Relaxed structures: Hg0.125Zn0.4375Cd0.4375S0.4375Te0.5625/Hg0.125Mg0.875S0.25Se0.4375Te0.3125 on ZnTe(001)

Each layer is strained to the substrate's lattice, and an alloy is one quasirandom cell.

Bulk Hg0.125Zn0.4375Cd0.4375S0.4375Te0.5625, strained in its (001) plane (7 Cd, 2 Hg, 7 S, 9 Te and 7 Zn atoms), relaxed in r2SCAN+rVV10:
32
Lattice="8.6083 0 0 0 8.6083 0 0 0 11.8753" pbc="T T T"
Zn 0.069 8.606 0.394
Zn 8.533 4.293 0.54
Zn 4.243 0.029 0.618
Cd 4.439 4.306 0.856
Te 6.518 0.023 1.912
S 6.696 4.242 2.017
Te 2.084 0.113 2.092
Te 1.979 4.178 2.202
Cd 6.577 6.316 3.475
Cd 6.635 2.241 3.649
Cd 2.155 6.485 3.721
Zn 1.925 2.106 3.833
Te 4.226 2.236 5.152
S 0.05 2.073 5.261
Te 4.422 6.358 5.283
Te 8.574 6.539 5.384
Zn 8.502 0.203 6.69
Cd 0.026 4.138 6.802
Hg 4.349 0.037 6.882
Cd 4.228 4.247 7.131
S 6.66 0.057 8.11
S 6.533 4.288 8.242
Te 1.944 0.028 8.345
S 2.012 4.287 8.448
Cd 6.675 6.508 9.514
Hg 6.631 2.116 9.652
Zn 1.917 2.318 9.733
Zn 1.916 6.293 9.728
Te 4.216 2.14 11.002
Te 4.242 6.5 10.994
S 0.089 2.201 11.179
S 0.061 6.402 11.163

Bulk Hg0.125Mg0.875S0.25Se0.4375Te0.3125, strained in its (001) plane (2 Hg, 14 Mg, 4 S, 7 Se and 5 Te atoms), relaxed in r2SCAN+rVV10:
32
Lattice="8.6083 0 0 0 8.6083 0 0 0 11.9349" pbc="T T T"
Hg 8.585 4.254 0.701
Mg 4.421 4.305 0.85
Mg 0.002 0.116 0.999
Mg 4.292 0.033 1.086
S 6.465 0.079 2.306
S 2.133 0.009 2.376
Se 6.445 4.22 2.359
Te 2.179 4.296 2.435
Hg 6.425 6.489 3.724
Mg 6.431 2.07 3.752
Mg 2.127 1.951 3.89
Mg 2.209 6.656 3.889
Se 4.333 2.117 5.224
Se 8.539 2.124 5.221
Se 0.018 6.489 5.256
S 4.282 6.496 5.263
Mg 8.432 0.004 6.65
Mg 8.6 4.302 6.627
Mg 4.307 4.359 6.569
Mg 4.479 8.558 6.611
Te 2.158 0.006 8.084
S 6.449 0.014 8.079
Se 2.154 4.259 8.059
Se 6.447 4.296 8.073
Mg 6.429 6.536 9.405
Mg 6.54 2.071 9.493
Mg 2.178 6.316 9.581
Mg 2.06 2.243 9.688
Se 8.557 2.022 11.14
Te 4.354 2.104 11.19
Te 4.356 6.529 11.224
Te 8.56 6.587 11.156

A superlattice of the two layers (11 Cd, 6 Hg, 20 Mg, 16 S, 11 Se, 21 Te and 11 Zn atoms), relaxed in r2SCAN:
96
Lattice="8.6083 0 0 0 8.6083 0 0 0 35.7481" pbc="T T T"
Zn 4.275 8.577 0.516
Zn 8.568 0.025 0.582
Cd 4.345 4.308 0.557
Zn 8.462 4.27 0.591
S 6.537 4.233 1.933
Te 6.407 8.605 2.026
Te 2.122 0.116 2.067
Te 1.992 4.163 2.124
Cd 6.496 6.236 3.493
Cd 6.556 2.285 3.649
Cd 2.155 6.467 3.667
Zn 1.929 2.105 3.804
S 0.024 2.081 5.211
Te 4.182 2.257 5.191
Te 4.367 6.341 5.317
Te 8.561 6.52 5.331
Zn 8.484 0.195 6.649
Cd 0.022 4.135 6.787
Hg 4.326 0.036 6.884
Cd 4.213 4.251 7.18
S 6.652 0.05 8.097
S 6.538 4.281 8.248
Te 1.912 0.027 8.346
S 1.987 4.284 8.467
Cd 6.682 6.505 9.517
Hg 6.645 2.1 9.654
Zn 1.913 6.29 9.746
Zn 1.908 2.314 9.752
Te 4.22 2.139 11.009
Te 4.246 6.49 11.004
S 0.087 2.202 11.211
S 0.059 6.386 11.184
Zn 0.081 8.584 12.279
Zn 4.229 0.024 12.497
Zn 8.536 4.287 12.474
Cd 4.471 4.297 12.753
Te 6.524 0.026 13.766
Te 2.085 0.096 13.982
S 6.705 4.245 13.976
Te 2.009 4.185 14.121
Cd 6.561 6.366 15.38
Cd 6.685 2.187 15.562
Zn 1.963 2.099 15.724
Cd 2.154 6.486 15.656
Te 4.27 2.097 17.055
S 0.107 2.017 17.171
Te 4.435 6.523 17.217
Te 8.558 6.594 17.312
Hg 0.134 4.172 18.622
Mg 4.438 4.261 18.708
Mg 0.051 0.233 18.922
Mg 4.344 0.07 18.961
S 6.498 0.13 20.19
Se 6.49 4.186 20.184
S 2.191 0.039 20.267
Te 2.275 4.289 20.384
Hg 6.456 6.468 21.538
Mg 6.468 2.1 21.65
Mg 2.193 1.943 21.816
Mg 2.242 6.685 21.779
Se 4.387 2.124 23.131
Se 8.578 2.13 23.098
Se 0.03 6.499 23.11
S 4.324 6.5 23.122
Mg 4.329 4.371 24.447
Mg 8.43 0.009 24.52
Mg 8.604 4.312 24.487
Mg 4.51 8.553 24.479
Te 2.171 0.015 25.931
Se 2.162 4.277 25.904
Se 6.462 4.297 25.934
S 6.462 0.012 25.952
Mg 6.437 6.527 27.263
Mg 6.529 2.079 27.356
Mg 2.177 6.328 27.43
Mg 2.048 2.264 27.526
Se 8.55 2.042 28.976
Te 4.337 2.11 29.037
Te 8.562 6.578 28.995
Te 4.357 6.522 29.065
Hg 8.546 4.26 30.509
Mg 4.461 4.307 30.635
Mg 8.596 0.123 30.743
Mg 4.262 0.027 30.855
S 6.459 0.078 32.032
S 2.089 0.006 32.123
Se 6.437 4.242 32.2
Te 2.188 4.312 32.181
Mg 6.453 2.032 33.507
Mg 2.09 1.969 33.603
Hg 6.422 6.56 33.56
Mg 2.148 6.653 33.638
Se 4.303 2.013 34.889
Se 8.541 2.125 34.988
S 4.219 6.586 34.999
Se 0.008 6.47 35.086
